Relaxed structures from a DFT study of interstitial H in SiGe (F-43m); an ordered alloy

They can include metastable forms, forms that only their symmetry keeps from distorting, and reference structures, such as a clean host or a free molecule. Many lattices were held, and may come from another functional. Learned potentials proposed many of the starting structures, and made any amorphous part.

A supercell with the defect (108 Ge, 1 H and 108 Si atoms, charge +1), relaxed in r2SCAN:
217
Lattice="-0.0001 0 -16.6403 16.6402 0 0.0001 0 -16.6402 0" pbc="T T T"
Ge 16.637 -11.091 -16.637
Ge 2.771 -8.317 -16.637
Si 1.385 -15.253 -15.255
Si 6.936 -15.256 -15.261
Si 12.49 -15.258 -15.265
Si 4.157 -12.477 -15.259
Si 9.707 -12.48 -15.255
Si 15.251 -12.479 -15.254
Si 1.384 -9.704 -15.254
Si 6.933 -9.706 -15.255
Si 12.48 -9.707 -15.254
Si 4.159 -6.931 -15.254
Si 9.708 -6.936 -15.256
Si 15.253 -6.933 -15.255
Si 1.387 -4.16 -15.255
Si 6.938 -4.171 -15.265
Si 12.482 -4.162 -15.256
Si 4.16 -1.387 -15.257
Si 9.713 -1.393 -15.263
Si 15.256 -1.389 -15.256
Ge 5.547 -13.868 -13.879
Ge 11.113 -13.865 -13.886
Ge 16.637 -13.868 -13.87
Ge 2.772 -11.093 -13.87
Ge 8.322 -11.091 -13.867
Ge 13.866 -11.092 -13.866
Ge -0.001 -8.319 -13.866
Ge 5.548 -8.318 -13.87
Ge 11.095 -8.323 -13.868
Ge 8.322 -5.551 -13.87
Ge 2.772 -5.547 -13.867
Ge 13.869 -5.549 -13.867
Ge 0.002 -2.776 -13.868
Ge 5.545 -2.794 -13.888
Ge 11.097 -2.777 -13.869
Ge 2.771 -0.002 -13.869
Ge 8.326 -0.006 -13.88
Ge 13.871 -0.002 -13.87
Si 9.742 -15.267 -12.516
Si 15.253 -15.253 -12.483
Si 4.16 -15.246 -12.493
Si 1.382 -12.477 -12.487
Si 6.925 -12.481 -12.492
Si 12.481 -12.48 -12.481
Si 4.157 -9.703 -12.487
Si 9.706 -9.706 -12.48
Si 15.252 -9.706 -12.482
Si 1.386 -6.932 -12.483
Si 6.933 -6.933 -12.483
Si 12.482 -6.936 -12.483
Si 4.16 -4.162 -12.482
Si 9.713 -4.169 -12.488
Si 15.256 -4.162 -12.483
Si 1.386 -1.386 -12.481
Si 6.949 -1.424 -12.519
Si 12.489 -1.393 -12.487
Ge 5.525 -0.062 -11.156
Ge 2.759 -13.878 -11.099
Ge 13.869 -13.867 -11.096
Ge 8.378 -13.844 -11.15
Ge 5.557 -11.08 -11.098
Ge 11.096 -11.09 -11.095
Ge 16.636 -11.093 -11.094
Ge 2.774 -8.316 -11.095
Ge 8.323 -8.317 -11.095
Ge 13.868 -8.321 -11.094
Ge 11.097 -5.551 -11.095
Ge 0.002 -5.548 -11.094
Ge 5.547 -5.549 -11.097
Ge 2.771 -2.776 -11.095
Ge 8.326 -2.787 -11.099
Ge 13.871 -2.777 -11.095
Ge 11.107 -0.005 -11.099
Ge 16.637 -0.003 -11.096
Si 7.15 -15.473 -9.92
Si 1.373 -15.252 -9.706
Si 12.487 -15.256 -9.71
Si 9.719 -12.479 -9.699
Si 15.25 -12.478 -9.708
Si 4.089 -12.41 -9.745
Si 1.364 -9.684 -9.714
Si 6.932 -9.694 -9.706
Si 12.481 -9.705 -9.707
Si 4.158 -6.93 -9.708
Si 9.709 -6.933 -9.707
Si 15.251 -6.93 -9.709
Si 1.386 -4.16 -9.707
Si 6.936 -4.167 -9.71
Si 12.491 -4.171 -9.713
Si 4.161 -1.398 -9.7
Si 9.746 -1.425 -9.724
Si 15.253 -1.389 -9.707
H 6.247 -14.594 -8.997
Ge 11.107 -13.867 -8.32
Ge 16.633 -13.865 -8.318
Ge 2.732 -11.052 -8.301
Ge 8.322 -11.083 -8.329
Ge 13.867 -11.09 -8.32
Ge 5.545 -8.313 -8.318
Ge 11.096 -8.318 -8.321
Ge 16.631 -8.311 -8.315
Ge 2.771 -5.547 -8.32
Ge 8.323 -5.549 -8.32
Ge 13.871 -5.55 -8.319
Ge -0.001 -2.775 -8.321
Ge 5.549 -2.785 -8.321
Ge 11.116 -2.795 -8.317
Ge 8.386 -0.063 -8.297
Ge 2.762 -0.002 -8.33
Ge 13.87 -0.003 -8.32
Ge 5.274 -13.597 -8.055
Si 4.088 -15.283 -6.861
Si 15.25 -15.254 -6.931
Si 9.721 -15.247 -6.933
Si 1.368 -12.474 -6.928
Si 12.484 -12.477 -6.931
Si 6.963 -12.412 -6.863
Si 4.155 -9.689 -6.928
Si 9.711 -9.704 -6.931
Si 15.248 -9.702 -6.932
Si 1.382 -6.928 -6.932
Si 6.934 -6.93 -6.932
Si 12.48 -6.932 -6.933
Si 4.158 -4.163 -6.932
Si 9.708 -4.162 -6.934
Si 15.253 -4.159 -6.933
Si 1.384 -1.39 -6.932
Si 6.928 -1.397 -6.935
Si 12.483 -1.387 -6.934
Ge 8.323 -13.88 -5.534
Ge 13.867 -13.867 -5.542
Ge 2.729 -13.847 -5.502
Ge 5.528 -11.051 -5.503
Ge 11.096 -11.093 -5.546
Ge 16.631 -11.087 -5.54
Ge 2.768 -8.311 -5.54
Ge 8.321 -8.317 -5.546
Ge 13.864 -8.318 -5.544
Ge 5.548 -5.546 -5.544
Ge 11.095 -5.548 -5.545
Ge 16.638 -5.544 -5.544
Ge 2.774 -2.776 -5.546
Ge 8.324 -2.775 -5.544
Ge 13.868 -2.774 -5.545
Ge 5.558 -0.003 -5.535
Ge 11.097 -0.002 -5.543
Ge 16.636 -0.002 -5.546
Si 12.482 -15.253 -4.158
Si 9.711 -12.478 -4.158
Si 15.248 -12.478 -4.156
Si 1.383 -9.703 -4.158
Si 12.479 -9.705 -4.158
Si 4.159 -6.927 -4.157
Si 9.708 -6.933 -4.16
Si 15.252 -6.932 -4.16
Si 1.385 -4.159 -4.159
Si 6.934 -4.16 -4.16
Si 12.481 -4.161 -4.161
Si 4.158 -1.391 -4.158
Si 9.707 -1.387 -4.159
Si 15.253 -1.388 -4.16
Si 1.362 -15.26 -4.136
Si 6.932 -15.253 -4.146
Si 4.154 -12.474 -4.142
Si 6.939 -9.683 -4.137
Ge 5.545 -13.865 -2.766
Ge 11.096 -13.869 -2.771
Ge 16.63 -13.863 -2.762
Ge 2.767 -11.087 -2.764
Ge 8.321 -11.094 -2.769
Ge 13.864 -11.092 -2.77
Ge 5.543 -8.309 -2.763
Ge 11.093 -8.32 -2.772
Ge 16.638 -8.317 -2.771
Ge 2.771 -5.543 -2.771
Ge 8.322 -5.548 -2.775
Ge 13.867 -5.547 -2.772
Ge 0 -2.773 -2.772
Ge 5.549 -2.776 -2.771
Ge 11.096 -2.776 -2.774
Ge 2.774 -0.001 -2.769
Ge 8.323 -0.003 -2.769
Ge 13.869 -0.002 -2.772
Si 4.158 -15.254 -1.384
Si 9.709 -15.254 -1.386
Si 15.251 -15.255 -1.384
Si 1.382 -12.478 -1.382
Si 6.934 -12.478 -1.384
Si 12.479 -12.479 -1.386
Si 4.158 -9.702 -1.382
Si 9.708 -9.707 -1.386
Si 15.252 -9.705 -1.386
Si 1.385 -6.932 -1.386
Si 6.935 -6.93 -1.384
Si 12.48 -6.934 -1.387
Si 4.159 -4.159 -1.386
Si 9.709 -4.162 -1.39
Si 15.253 -4.16 -1.387
Si 1.386 -1.388 -1.386
Si 6.933 -1.389 -1.386
Si 12.482 -1.389 -1.389
Ge 2.77 -13.867 0
Ge 8.324 -13.867 -0.002
Ge 13.87 -13.866 -0.003
Ge 5.547 -11.09 0
Ge 11.093 -11.093 0.001
Ge 8.321 -8.322 -0.001
Ge 13.866 -8.32 0.001
Ge 0 -5.547 0.001
Ge 5.546 -5.55 -0.003
Ge 11.095 -5.549 -0.001
Ge 2.772 -2.774 0
Ge 8.323 -2.777 -0.004
Ge 13.869 -2.775 -0.001
Ge 0.001 -0.001 0
Ge 5.547 -0.003 -0.002
Ge 11.098 -0.002 -0.003
